Relaxed structures: P63/mmc Ru(10-10) on P4mm PbTiO3(100)

3 cells of Ru(10-10) on 2 of PbTiO3(100), with [0001] along [001]; the film is strained by −3.1% and −3.8% in the plane and +2.3% along its normal. The learned potential PET-MAD placed the film on the substrate, for up to three pairs of terminations. DFT then relaxed up to 6 Å on each side of the interface, with the rest of the substrate held and the rest of the film rigid, and the same atoms of each slab alone.

The strained slab of P63/mmc Ru(10-10) alone (Ru30), relaxed in r2SCAN+rVV10:
30
Lattice="0 4.1329 0 -7.7907 0 0 0 0 24" pbc="T T F"
Ru -7.786 4.072 6.843
Ru -5.189 4.072 6.843
Ru -2.592 4.072 6.843
Ru -6.487 2.006 7.628
Ru -3.89 2.006 7.628
Ru -1.294 2.006 7.628
Ru -6.487 4.072 9.159
Ru -3.891 4.072 9.159
Ru -1.294 4.072 9.159
Ru -7.786 2.006 10.008
Ru -5.189 2.006 10.008
Ru -2.592 2.006 10.008
Ru -7.786 4.072 11.552
Ru -5.189 4.072 11.552
Ru -2.592 4.072 11.552
Ru -6.488 2.006 12.409
Ru -3.891 2.006 12.409
Ru -1.294 2.006 12.409
Ru -6.485 4.071 13.98
Ru -3.889 4.071 13.98
Ru -1.292 4.071 13.98
Ru -7.784 2.004 14.79
Ru -5.187 2.004 14.79
Ru -2.591 2.004 14.79
Ru -7.781 4.068 16.326
Ru -5.184 4.068 16.326
Ru -2.587 4.068 16.326
Ru -6.484 2.002 17.086
Ru -3.887 2.002 17.086
Ru -1.29 2.002 17.086

The interface (O30Pb10Ru30Ti10), relaxed in r2SCAN+rVV10:
80
Lattice="0 4.1329 0 -7.7907 0 0 0 0 43.2" pbc="T T F"
O -7.788 2.51 6.655
O -3.892 2.51 6.655
O -5.842 0.468 6.765
O -1.947 0.468 6.765
Ti -5.845 2.236 6.844
Ti -1.95 2.236 6.844
Pb -3.896 0.076 8.508
Pb 0 0.076 8.508
O -5.843 2.512 8.653
O -1.948 2.512 8.653
O -5.844 0.462 10.619
O -1.949 0.462 10.619
Ti -5.849 2.227 10.639
Ti -1.954 2.227 10.639
O -7.79 2.549 10.616
O -3.894 2.549 10.616
Pb -3.895 0.016 12.552
Pb 0 0.016 12.552
O -5.843 2.542 12.552
O -1.948 2.542 12.552
O -5.843 0.443 14.5
O -1.948 0.443 14.5
Ti -5.843 2.231 14.5
Ti -1.948 2.231 14.5
O -3.895 2.542 14.5
O 0 2.542 14.5
Pb -3.895 0.016 16.447
Pb 0 0.016 16.447
O -5.843 2.542 16.447
O -1.948 2.542 16.447
O -5.843 0.443 18.395
O -1.948 0.443 18.395
Ti -5.843 2.231 18.395
Ti -1.948 2.231 18.395
O -3.895 2.542 18.395
O 0 2.542 18.395
Pb -3.896 0.006 20.321
Pb 0 0.014 20.339
O -5.879 2.546 20.338
O -1.91 2.546 20.338
O -3.895 2.516 22.163
O -5.856 0.443 22.299
O -1.935 0.444 22.299
Ti -5.852 2.235 22.29
Ti -1.941 2.235 22.288
O 0 2.529 22.343
Pb -3.896 0.132 24.055
O -5.647 2.498 24.245
O -2.142 2.5 24.245
Pb -0.003 0.087 24.321
Ru -5.239 2.23 26.223
Ru -2.549 2.23 26.223
Ru -7.789 2.219 26.405
Ru -6.474 0.171 27.124
Ru -3.894 0.176 27.101
Ru -1.314 0.171 27.125
Ru -6.478 2.236 28.65
Ru -3.894 2.232 28.618
Ru -1.31 2.236 28.649
Ru -7.789 0.162 29.469
Ru -5.184 0.166 29.472
Ru -2.604 0.166 29.472
Ru -7.789 2.232 31.036
Ru -5.193 2.234 31.039
Ru -2.595 2.234 31.039
Ru -6.491 0.167 31.881
Ru -3.894 0.167 31.881
Ru -1.298 0.167 31.881
Ru -6.489 2.232 33.452
Ru -3.892 2.232 33.452
Ru -1.295 2.232 33.452
Ru -7.788 0.165 34.263
Ru -5.191 0.165 34.263
Ru -2.594 0.165 34.263
Ru -7.785 2.228 35.799
Ru -5.188 2.228 35.799
Ru -2.591 2.228 35.799
Ru -6.487 0.162 36.558
Ru -3.89 0.162 36.558
Ru -1.293 0.162 36.558
